Relaxed structures: Pd3Be on amorphous SiO2

The learned potential PET-MAD made the oxide and the electrode by melting and quenching. DFT then relaxed the atoms toward forces of 0.1 eV/Å.

A periodic stack of oxide and electrode (Be23O68Pd70Si34), relaxed in r2SCAN:
195
Lattice="10.5 0 0 0 10.5 0 0 0 26.9877" pbc="T T T"
O 6.338 5.178 0.027
Si 1.379 6.823 0.244
O 2.023 2.55 0.414
Si 1.069 3.878 0.598
O 5.286 8.817 0.746
O 8.108 10.336 0.741
O 1.573 5.367 0.947
O 1.567 10.486 0.933
O 0.961 7.938 1.351
Si 6.242 5.872 1.474
O 7.481 6.986 1.633
O 4.763 6.496 1.713
O 10.477 3.584 1.775
Si 4.643 8.101 2.044
Si 1.673 9.255 1.994
Si 8.116 0.272 2.271
O 6.818 1.283 2.333
O 3.183 8.752 2.298
O 9.578 0.917 2.597
O 6.819 5.043 2.792
O 9.477 5.712 3.033
Si 7.957 6.242 3.037
Si 10.247 4.309 3.21
O 5.507 8.295 3.375
O 7.865 9.592 3.36
O 0.97 9.808 3.367
Si 0.228 0.716 3.741
Si 6.087 1.502 3.739
O 1.411 1.871 3.9
O 4.836 2.518 3.93
O 1.194 4.481 3.954
O 9.373 3.381 4.213
Si 6.854 8.619 4.212
O 7.7 7.203 4.3
O 5.59 0.118 4.423
O 7.261 2.05 4.714
Si 1.617 3.203 4.868
O 9.896 0.912 5.152
Si 4.404 2.6 5.52
O 3.054 3.464 5.539
Si 9.627 2.483 5.556
O 6.521 8.957 5.788
O 0.563 3.035 6.118
Si 5.472 10.334 6.106
O 4.204 1.129 6.176
Si 6.991 2.264 6.298
O 5.683 3.256 6.36
O 8.493 2.754 6.712
O 6.648 0.795 6.896
Pd 3.84 9.295 7.454
Pd 6.166 7.857 7.731
Pd 9.618 6.238 7.902
Pd 1.848 7.04 7.928
Pd 6.978 5.349 8.34
Be 10.256 8.33 8.314
Pd 3.929 5.002 8.417
Be 4.077 7.329 8.455
Pd 4.277 1.142 8.762
Pd 0.623 1.664 8.825
Pd 0.938 4.467 8.778
Pd 1.591 9.616 8.899
Pd 8.793 3.542 9.063
Pd 7.241 1.042 9.334
Pd 9.543 9.939 9.713
Be 2.447 5.916 9.753
Pd 8.189 7.485 9.752
Pd 5.343 9.36 9.836
Pd 5.555 3.225 9.874
Pd 5.475 6.667 9.998
Be 9.39 1.725 10.118
Pd 2.619 2.879 10.11
Be 9.621 5.413 10.055
Pd 0.421 7.496 10.284
Pd 3.112 7.912 10.601
Be 7.458 9.643 10.621
Pd 3.081 0.256 10.855
Be 7.429 2.724 10.946
Pd 7.235 4.987 11.137
Pd 4.008 4.937 11.216
Pd 1.272 5.042 11.444
Pd 0.632 1.129 11.518
Pd 5.623 0.865 11.579
Be 4.171 2.611 11.745
Pd 9.545 3.442 11.791
Pd 8.359 0.876 11.906
Pd 6.664 7.997 11.896
Be 1.78 2.931 12.249
Pd 9.364 6.223 12.162
Pd 9.349 8.895 12.299
Be 0.832 7.158 12.487
Pd 1.573 9.298 12.572
Pd 4.312 9.199 12.822
Pd 6.048 3.143 12.996
Pd 2.906 6.748 13.143
Pd 5.561 5.859 13.241
Pd 3.171 1.249 13.412
Be 10.209 0.259 13.452
Pd 3.247 4.069 13.554
Pd 6.887 9.975 13.725
Be 5.433 1.084 13.902
Pd 8.145 4.614 13.892
Pd 0.695 2.299 14.121
Pd 0.536 5.069 14.059
Be 5.765 7.979 14.066
Pd 8.026 7.391 14.191
Pd 8.418 1.974 14.299
Be 2.617 8.596 14.521
Pd 0.292 7.741 14.576
Pd 9.088 9.882 15.191
Pd 1.335 10.37 15.2
Be 2.117 6.188 15.318
Pd 4.703 2.665 15.418
Pd 4.267 10.071 15.438
Pd 4.246 7.137 15.508
Be 9.127 5.896 15.553
Pd 6.576 5.683 15.713
Be 2.666 1.56 15.937
Pd 2.099 3.89 15.941
Be 7.322 3.413 15.985
Pd 9.707 3.661 15.973
Pd 6.713 0.949 16.114
Be 4.302 4.841 16.069
Pd 6.597 8.607 16.125
Be 9.473 1.227 16.342
Pd 1.902 8.132 16.758
Pd 0.478 5.845 16.914
Pd 9.12 7.792 16.942
Be 4.697 1.06 17.162
Pd 0.819 2.034 17.383
Be 3.975 8.248 17.481
Pd 0.11 9.999 17.572
Pd 5.799 3.984 17.669
Pd 8.252 5.306 17.696
Pd 3.118 5.786 17.664
Pd 8.294 2.434 17.846
Pd 2.806 10.479 17.767
Pd 3.432 2.711 17.914
Pd 5.638 6.696 18.01
Pd 8.075 10.148 18.022
Be 7.332 8.025 18.241
Pd 5.447 9.553 18.335
Pd 5.961 1.578 18.817
O 9.464 5.015 19.741
O 1.428 3.594 20.14
O 1.405 6.33 20.079
Si 0.541 4.95 20.34
O 2.618 1.187 21.13
O 2.647 8.82 21.149
Si 8.889 5.346 21.302
Si 2.08 7.253 21.308
Si 1.709 2.549 21.393
O 8.782 6.955 21.438
O 9.728 9.396 21.468
O 0.218 1.822 21.588
O 3.217 6.202 21.832
O 7.571 4.616 21.873
O 10.374 4.889 21.88
Si 2.518 10.264 21.98
Si 10.201 0.34 22.132
Si 9.794 7.947 22.246
O 0.83 7.44 22.296
O 2.488 3.597 22.469
O 5.008 4.37 22.7
Si 3.464 4.914 22.824
O 1.094 10.315 22.8
O 8.82 0.657 22.887
Si 6.571 4.089 23.075
O 3.566 10.436 23.202
O 6.915 2.503 23.317
O 9.362 7.801 23.794
Si 8.198 1.706 23.923
O 9.396 2.763 24.257
O 3.236 5.666 24.285
O 6.897 4.849 24.451
O 2.672 8.422 24.487
Si 3.12 9.999 24.71
Si 3.403 7.08 25.1
O 7.923 0.884 25.294
O 4.968 7.462 25.333
O 2.07 0.529 25.436
Si 9.488 7.538 25.386
O 4.435 10.033 25.636
O 6.899 9.088 25.703
Si 9.716 2.987 25.825
O 8.383 6.433 25.835
Si 7.533 5.058 25.921
O 0.369 6.923 25.972
O 9.407 9.062 25.956
O 0.396 4.045 26.108
Si 5.392 8.825 26.127
Si 8.122 10.02 26.171
O 8.373 3.729 26.39
O 10.328 1.577 26.459
O 2.848 7.043 26.614
Si 1.394 1.139 26.799

A periodic stack of oxide and electrode (Be23O68Pd70Si34), relaxed in r2SCAN:
195
Lattice="10.5 0 0 0 10.5 0 0 0 25.0079" pbc="T T T"
Si 6.814 4.465 0.219
O 9.187 2.28 0.328
Si 4.03 5.537 0.357
O 3.183 4.162 0.612
O 5.637 9.371 0.665
O 8.208 9.539 0.738
O 5.545 5.247 0.772
Si 0.529 6.744 0.829
Si 4.279 10.285 0.784
O 0.856 5.162 0.927
O 9.409 6.843 0.883
O 3.038 9.29 1.03
O 1.12 2.487 1.2
Si 1.799 3.961 1.434
O 7.968 4.584 1.353
O 3.524 6.678 1.354
Si 10.116 1.994 1.623
O 4.326 0.892 1.98
Si 8.604 5.938 1.962
O 1.259 7.629 1.99
Si 2.852 7.997 1.98
O 9.983 0.419 2.087
Si 8.515 10.167 2.203
O 7.519 0.912 2.479
O 7.396 6.78 2.609
O 9.6 2.958 2.812
O 2.002 4.064 3.039
O 9.747 5.702 3.085
O 5.834 2.77 3.228
O 3.595 8.392 3.345
Si 4.636 1.609 3.417
O 8.252 9.099 3.411
Si 6.948 1.665 3.791
Si 7.502 7.714 3.927
O 3.275 2.078 4.157
O 5.695 0.73 4.371
Si 9.592 2.944 4.431
Si 2.085 3.175 4.393
O 5.987 7.791 4.493
Si 9.777 5.899 4.692
Si 4.334 7.927 4.729
O 8.21 2.079 4.756
O 0.638 2.452 4.758
O 3.544 6.511 5.045
O 8.577 6.994 4.978
O 9.374 4.376 5.183
O 0.773 6.265 5.2
O 2.422 4.221 5.586
Si 2.268 5.865 5.869
O 4.149 9.024 5.858
Pd 5.75 9.05 7.332
Pd 3.154 9.975 7.548
Pd 10.151 0.851 7.624
Pd 8.531 9.038 7.57
Pd 4.128 4.41 7.731
Pd 7.615 4.976 7.729
Pd 5.044 1.638 7.808
Pd 2.247 2.199 7.819
Pd 10.177 3.552 8.019
Pd 2.491 6.628 7.999
Pd 7.757 2.156 8.061
Pd 0.72 8.741 8.136
Pd 10.085 6.184 8.345
Be 7.078 0.044 8.394
Be 7.901 7.084 8.514
Pd 5.505 6.561 8.592
Be 1.454 0.337 8.694
Be 4.926 10.109 9.054
Be 3.834 2.858 9.315
Be 8.448 3.809 9.421
Pd 5.972 3.813 9.639
Pd 2.06 4.449 9.571
Pd 3.668 8.366 9.783
Pd 6.729 8.695 9.79
Pd 8.863 0.376 9.976
Be 4.147 5.219 9.978
Pd 3.293 0.743 10.075
Pd 0.623 2.118 10.141
Pd 9.321 8.172 10.078
Pd 6.112 1.145 10.242
Pd 1.275 7.133 10.406
Pd 7.674 5.819 10.459
Pd 10.119 4.691 10.635
Pd 0.948 9.87 10.577
Pd 5.202 6.767 11.308
Pd 8.155 2.701 11.369
Pd 3.916 3.001 11.574
Be 1.681 3.563 11.728
Be 9.733 6.767 11.718
Be 7.554 0.158 11.849
Be 10 1.244 11.842
Be 2.986 6.976 11.883
Pd 5.434 9.571 11.915
Be 4.125 0.81 12.224
Pd 7.631 7.841 12.295
Pd 2.83 9.149 12.306
Pd 6.197 4.278 12.432
Pd 9.559 9.626 12.427
Pd 1.85 1.262 12.474
Pd 1.127 5.633 12.626
Pd 6.108 1.607 13.006
Pd 10.252 3.234 12.981
Pd 3.759 5.238 13.019
Pd 8.621 5.343 13.129
Be 6.398 6.286 13.262
Pd 8.739 1.248 13.881
Pd 10.019 7.514 14.02
Pd 4.862 7.892 14.013
Pd 2.082 3.406 14.148
Pd 7.037 9.72 14.112
Pd 1.154 9.78 14.226
Pd 4.199 0.083 14.411
Be 0.538 1.43 14.409
Pd 2.315 7.251 14.357
Pd 4.559 2.937 14.737
Pd 7.503 3.498 14.838
Be 9.22 9.433 14.931
Pd 5.433 5.44 15.102
Pd 7.477 7.234 15.057
Pd 0.417 5.297 15.178
Be 3.077 5.121 15.433
Be 8.766 5.266 15.674
Pd 10.132 2.778 15.85
Be 5.546 9.181 15.77
Pd 6.288 1.223 15.861
Pd 2.305 1.306 15.878
Be 0.804 8.224 15.884
Be 8.534 1.146 16.11
Be 3.93 7.161 16.109
Pd 2.821 9.12 16.346
Be 5.958 3.627 16.528
Pd 10.458 10.472 16.5
Pd 7.763 9.582 16.747
Pd 9.549 7.4 16.802
Pd 2.02 3.809 16.909
Pd 1.856 6.553 17.056
Pd 7.224 5.386 17.25
Pd 4.344 2.457 17.383
Pd 5.896 7.677 17.426
Pd 7.906 2.778 17.48
Pd 4.302 5.309 17.471
Pd 4.864 10.251 17.532
Pd 9.945 4.833 17.626
O 7.695 9.71 19.011
O 9.629 0.974 19.371
O 2.008 1.219 19.548
O 6.707 6.531 19.569
Si 6.996 8.22 19.642
O 4.641 1.884 19.792
O 7.23 1.855 19.822
Si 8.154 0.498 19.92
O 1.594 5.146 20.077
Si 0.489 1.309 20.183
O 5.912 4.159 20.375
Si 3.26 1.516 20.579
Si 5.944 2.551 20.552
O 0.332 2.832 20.783
O 6.036 8.935 20.837
Si 6.622 5.549 20.88
O 8.22 8.016 20.86
Si 1.549 3.851 21.139
O 0.54 0.146 21.28
O 2.849 2.903 21.323
O 3.351 6.689 21.345
Si 1.84 6.166 21.373
O 8.045 0.025 21.483
O 8.062 5.058 21.465
O 3.581 0.332 21.623
O 0.898 7.422 21.72
Si 7.391 9.045 21.822
O 5.789 6.375 22.011
O 5.793 2.186 22.133
O 1.57 4.893 22.408
Si 4.381 6.978 22.56
O 8.192 2.302 22.903
Si 0.495 10.443 22.863
Si 8.682 5.219 22.962
O 4.219 8.564 22.95
Si 3.482 10.018 23.029
O 9.323 6.667 23.074
Si 0.056 7.661 23.099
O 10.005 9.196 23.18
O 9.785 4.092 23.423
O 7.154 8.729 23.395
O 1.912 9.882 23.357
O 0.153 1.412 23.453
Si 6.708 2.03 23.466
Si 9.521 2.527 23.775
O 3.969 6.082 23.844
O 7.413 5.21 23.939
O 6.734 0.588 24.115
O 4.059 0.389 24.285
O 0.981 7.32 24.387
O 6.332 3.016 24.693
Si 6.946 9.638 24.742

A periodic stack of oxide and electrode (Be23O68Pd70Si34), relaxed in r2SCAN:
195
Lattice="10.5 0 0 0 10.5 0 0 0 26.7696" pbc="T T T"
O 7.026 6.818 0.006
O 5.368 4.723 0.289
Si 3.634 7.87 0.373
Si 5.235 3.162 0.69
O 9.431 3.31 0.742
O 6.756 2.606 0.786
Si 0.334 4.146 0.875
Si 5.984 6.056 0.972
O 7.373 9.244 1.109
O 1.647 3.233 1.151
O 4.764 7.083 1.221
O 2.939 8.912 1.379
Si 8.2 2.585 1.536
O 8.602 1.041 1.732
O 2.533 0.947 1.944
O 4.262 3.025 1.988
O 0.123 5.138 2.132
Si 2.706 2.535 2.154
Si 8.169 10.074 2.243
O 6.802 5.632 2.304
O 9.503 9.243 2.575
Si 2.73 9.97 2.564
O 7.924 3.308 2.967
O 1.467 9.494 3.432
Si 7.463 4.766 3.505
O 7.236 10.236 3.549
Si 10.387 5.656 3.642
O 3.968 10.061 3.609
O 2.351 2.947 3.67
O 0.237 7.212 3.679
Si 0.057 8.79 3.703
O 8.824 5.454 4.069
O 4.942 6.927 4.254
O 6.286 4.622 4.634
O 0.947 4.951 4.643
O 0.191 1.265 4.756
Si 2.183 3.956 4.916
Si 5.006 5.505 5.098
Si 6.929 10.217 5.134
O 3.61 4.702 5.172
O 10.009 9.23 5.167
Si 4.054 10.315 5.211
O 5.529 0.501 5.444
Si 5.285 7.809 5.622
O 6.68 8.65 5.564
Si 9.81 0.234 5.724
O 2.777 0.647 5.725
O 8.204 0.426 5.893
Si 1.378 1.436 5.931
O 4.103 8.861 5.955
O 1.764 2.989 6.163
O 5.316 6.39 6.492
O 0.345 0.621 6.974
Pd 6.691 1.366 8.416
Pd 4.348 3.285 8.38
Pd 8.289 4.136 8.401
Pd 5.796 5.575 8.638
Pd 7.705 7.54 8.622
Pd 10.251 8.324 9.233
Pd 0.06 0.456 9.261
Pd 5.505 9.535 9.419
Pd 2.389 1.845 9.492
Pd 2.177 4.631 9.501
Pd 3.608 6.841 9.523
Pd 0.011 3.092 9.554
Pd 10.113 5.779 9.631
Be 4.902 1.622 9.709
Be 8.312 2.147 9.685
Pd 2.248 9.166 9.883
Pd 8.152 10.02 9.903
Be 7.587 5.671 9.999
Pd 6.407 3.472 10.119
Be 6.018 7.369 10.073
Be 1.366 7.099 10.535
Be 1.421 0.601 11.095
Pd 3.886 0.353 11.189
Pd 4.034 3.266 11.192
Pd 8.264 7.545 11.238
Pd 8.697 4.157 11.275
Be 0.589 4.588 11.307
Pd 6.564 1.11 11.462
Pd 9.503 1.525 11.548
Pd 4.495 8.167 11.532
Be 6.492 9.282 11.48
Pd 5.546 5.641 11.571
Pd 10.453 9.471 11.603
Pd 2.651 5.607 11.913
Pd 1.586 2.735 12.143
Pd 10.484 6.53 12.484
Pd 2.137 8.202 12.566
Be 4.609 1.792 12.897
Pd 6.326 3.393 12.908
Pd 8.178 9.984 12.943
Pd 2.126 0.247 13.264
Be 8.133 1.992 13.29
Pd 6.464 7.659 13.289
Pd 8.032 5.544 13.385
Pd 5.017 9.927 13.442
Be 0.079 1.021 13.451
Pd 9.796 3.476 13.605
Be 8.731 7.765 13.68
Pd 3.796 3.739 13.949
Be 5.872 5.264 14.138
Pd 3.987 6.568 14.087
Pd 1.465 5.03 14.25
Pd 0.063 9.048 14.256
Be 1.525 7.238 14.496
Pd 6.572 1.147 14.592
Pd 1.348 2.413 14.925
Pd 3.768 1.237 15.066
Be 5.53 8.314 15.143
Pd 3.13 8.942 15.099
Pd 9.305 1.219 15.297
Pd 9.794 6.517 15.349
Pd 7.534 3.649 15.357
Pd 7.855 9.165 15.547
Pd 7.063 6.533 15.794
Be 9.806 3.472 15.985
Be 2.841 5.716 15.975
Pd 4.995 4.816 16.205
Pd 1.271 10.487 16.198
Be 9.993 8.671 16.359
Pd 5.288 10.022 16.619
Be 7.428 0.638 16.673
Pd 5.595 2.201 16.845
Pd 4.44 7.39 16.836
Pd 1.442 7.551 16.759
Pd 3 3.164 16.945
Pd 0.861 4.843 16.904
Be 3.129 0.992 17.312
Be 6.611 8.282 17.388
Pd 0.537 2.199 17.497
Pd 8.724 5.071 17.504
Be 6.741 4.048 17.59
Pd 8.404 2.354 17.748
Pd 9.546 10.336 17.712
Pd 8.683 7.719 17.893
Pd 2.953 9.399 17.989
Pd 3.089 5.632 18.242
Pd 6.207 6.118 18.463
Pd 7.129 10.434 18.736
Be 6.454 2.095 18.938
Pd 4.829 3.691 18.895
Pd 4.545 0.86 19.077
Pd 5.256 8.61 19.12
O 10.492 7.222 19.527
Pd 7.42 3.953 19.758
O 1.005 1.786 20.147
O 0.508 4.546 20.334
O 1.7 9.531 20.432
Si 10.463 6.019 20.707
Si 0.633 8.287 20.653
Si 1.684 0.578 21.048
Si 0.444 3.067 21.01
O 9.826 8.951 21.345
O 9.42 2.751 21.396
O 9.005 5.863 21.429
O 3.043 1.302 21.634
O 0.998 6.969 21.613
O 6.894 2.642 22.011
O 3.841 6.628 22.06
O 6.649 7.011 22.117
O 0.7 0.417 22.349
O 8.52 0.398 22.329
Si 8.374 1.984 22.337
O 1.326 3.132 22.379
O 3.739 3.988 22.424
Si 9.861 10.028 22.538
Si 2.85 2.627 22.614
Si 7.977 6.225 22.638
Si 5.203 7.144 22.843
Si 3.63 5.423 23.197
O 7.412 4.911 23.382
O 5.043 8.643 23.408
Si 6.986 3.384 23.506
O 8.742 7.077 23.762
O 8.347 2.536 23.894
O 4.976 5.967 24.003
O 9.945 9.377 23.995
O 3.196 2.122 24.107
O 2.403 5.388 24.258
O 5.692 3.041 24.368
O 5.127 0.426 24.646
Si 9.747 7.934 24.684
O 0.654 7.195 24.848
Si 5.285 9.34 24.845
Si 4.612 1.927 24.854
O 6.788 9.029 25.338
Si 1.592 6.067 25.504
O 4.247 8.74 25.924
O 9.122 8.193 26.151
O 0.669 4.981 26.29
O 4.412 2.262 26.406
O 2.588 6.784 26.559
Si 7.57 8.325 26.563

A periodic stack of oxide and electrode (Be23O68Pd70Si34), relaxed in r2SCAN:
195
Lattice="10.5 0 0 0 10.5 0 0 0 27.7102" pbc="T T T"
O 7.556 8.851 0.519
Si 8.967 8.048 0.698
O 2.358 0.731 0.974
Si 6.083 9.297 0.996
O 9.893 9.161 1.372
Si 5.069 1.716 1.487
O 5.889 0.326 1.624
O 9.173 6.711 1.636
O 5.676 3.153 2.045
O 5.79 8.13 2.052
O 0.275 0.833 2.273
O 1.278 6.489 2.306
O 3.412 4.784 2.369
Si 1.884 1.147 2.498
O 3.75 2 2.55
Si 9.823 10.129 2.635
Si 10.229 6.101 2.735
Si 4.312 3.557 2.919
O 10.182 4.48 2.874
O 8.356 0.213 3.105
Si 2.649 6.066 3.078
O 1.485 2.591 3.231
O 3.741 7.241 3.265
Si 5.266 7.735 3.491
O 2.425 10.471 3.531
Si 0.113 3.247 3.853
O 10.371 9.31 3.92
O 9.234 2.428 4.153
O 9.827 6.647 4.208
O 6.185 6.628 4.27
O 5.428 9.079 4.391
Si 8.285 1.143 4.458
O 4.554 3.824 4.473
O 2.168 5.716 4.564
O 6.731 1.518 4.861
Si 2.739 10.427 5.117
O 3.877 1.108 5.258
O 0.66 3.692 5.325
Si 10.267 9.728 5.476
O 9.031 0.279 5.645
Si 5.401 1.352 5.832
Si 1.562 4.933 5.831
Si 9.704 6.789 5.816
O 1.223 10.462 5.811
Si 6.514 6.492 5.877
O 3.439 9.147 5.889
Si 5.08 9.085 5.987
Si 4.52 4.106 6.084
O 8.123 6.41 6.163
O 9.978 8.342 6.268
O 5.638 5.232 6.408
O 0.424 5.919 6.512
O 2.978 4.442 6.56
O 5.805 7.786 6.616
O 5.691 10.454 6.638
O 5.173 2.721 6.69
Pd 1.441 0.584 7.996
Pd 2.898 8.966 8.886
Pd 10.442 9.121 9.034
Pd 4.59 2.581 9.102
Pd 4.436 6.873 9.119
Pd 5.351 10.465 9.148
Be 3.281 0.641 9.328
Pd 2.02 2.431 9.663
Pd 10.006 1.409 9.823
Pd 7.412 2.229 9.834
Pd 7.995 10.047 9.784
Pd 3.055 4.844 10.016
Pd 0.992 6.786 10.046
Pd 5.857 4.781 10.082
Pd 8.468 4.921 10.199
Pd 8.851 7.522 10.465
Pd 0.444 4.233 10.58
Pd 6.045 8.289 10.593
Pd 1.592 10.247 10.77
Be 5.543 2.57 11.013
Be 4.243 9.738 11.003
Be 9.767 9.871 11.09
Be 9.156 2.985 11.205
Be 4.691 6.169 11.365
Pd 3.152 7.821 11.371
Pd 3.606 1.369 11.582
Pd 6.192 0.483 11.712
Be 9.998 6.016 11.794
Pd 0.903 1.903 12.144
Pd 6.985 6.385 12.122
Pd 7.163 3.683 12.229
Pd 4.308 3.909 12.286
Pd 0.433 8.275 12.301
Pd 8.791 1.078 12.45
Pd 1.998 5.582 12.376
Pd 7.939 9.002 12.492
Pd 9.848 4.08 13.136
Pd 5.061 8.901 13.128
Be 5.909 2.157 13.245
Be 0.222 10.402 13.225
Pd 2.509 9.845 13.259
Be 2.557 7.44 13.592
Pd 4.649 6.236 13.663
Pd 9.143 6.953 13.786
Pd 2.221 3.285 13.948
Pd 4.204 1.204 14.217
Pd 6.743 0.161 14.424
Pd 7.299 5.255 14.511
Pd 7.797 2.601 14.562
Pd 10.387 1.651 14.65
Pd 0.835 5.857 14.677
Pd 5.154 3.707 14.829
Pd 9.118 9.562 14.913
Pd 6.8 7.952 15.043
Pd 1.018 8.498 15.091
Pd 3.768 8.062 15.471
Pd 2.186 0.255 15.767
Be 1.249 3.925 15.793
Pd 3.151 5.266 15.828
Be 5.974 1.839 15.918
Pd 9.475 4.321 15.895
Be 0.006 0.033 16.411
Pd 3.169 2.631 16.439
Pd 4.963 10.3 16.426
Pd 5.59 6.084 16.493
Be 1.758 6.905 16.498
Pd 9.62 7.172 16.545
Be 7.825 5.892 16.601
Be 7.371 9.483 16.558
Pd 8.39 1.162 16.787
Pd 7.017 3.636 16.965
Pd 0.479 2.251 17.131
Be 4.747 4.109 17.233
Be 2.609 8.994 17.201
Be 5.323 8.266 17.4
Be 3.414 0.732 17.698
Pd 0.888 5.171 17.715
Be 9.153 3.228 17.891
Pd 3.51 6.9 18.052
Pd 7.307 7.578 18.092
Pd 9.339 9.505 18.105
Pd 1.37 0.078 18.445
Pd 5.084 2.096 18.354
Pd 0.989 7.889 18.431
Pd 6.642 10.243 18.499
Be 2.154 2.396 18.587
Pd 8.722 5.242 18.596
Pd 3.209 4.25 18.834
Pd 3.992 9.504 18.928
Pd 5.893 4.985 18.979
Be 9.776 1.189 19.182
Pd 7.79 2.316 19.312
Pd 0.245 3.298 19.569
Si 10.293 9.293 20.269
O 7.247 0.266 20.522
O 10.233 0.532 20.702
O 6.448 8.201 20.928
O 9.012 8.811 21.201
O 1.112 8.891 21.19
Si 7.5 9.44 21.345
O 4.816 6.055 21.489
O 2.245 6.514 21.508
O 3.834 8.54 21.48
Si 5.199 7.64 21.762
O 0.618 2.669 21.89
Si 2.29 8.099 21.89
O 2.893 4.057 22.063
Si 0.018 1.175 22.17
Si 3.404 5.591 22.18
Si 1.533 3.626 22.847
O 7.227 9.679 22.953
O 0.981 0.288 23.178
O 9.278 1.094 23.254
O 0.673 4.929 23.297
O 5.57 7.728 23.341
O 2.159 8.18 23.516
O 3.523 5.963 23.77
Si 6.477 8.84 24.093
O 1.879 2.804 24.19
Si 10.277 0.282 24.327
Si 2.752 7.132 24.61
O 9.618 6.522 24.678
Si 0.349 5.473 24.806
O 9.878 9.312 24.849
O 5.467 9.739 24.997
O 7.558 8.12 25.067
Si 9.134 7.933 25.346
O 1.578 6.348 25.409
O 0.103 1.333 25.531
Si 1.023 2.687 25.57
O 0.188 4.097 25.707
O 3.62 7.96 25.685
Si 4.32 9.366 26.078
O 3.219 0.06 26.231
O 2.098 2.469 26.747
O 9.44 7.712 26.916
Si 3.007 1.257 27.31
O 5.026 9.179 27.514
O 4.49 1.84 27.698
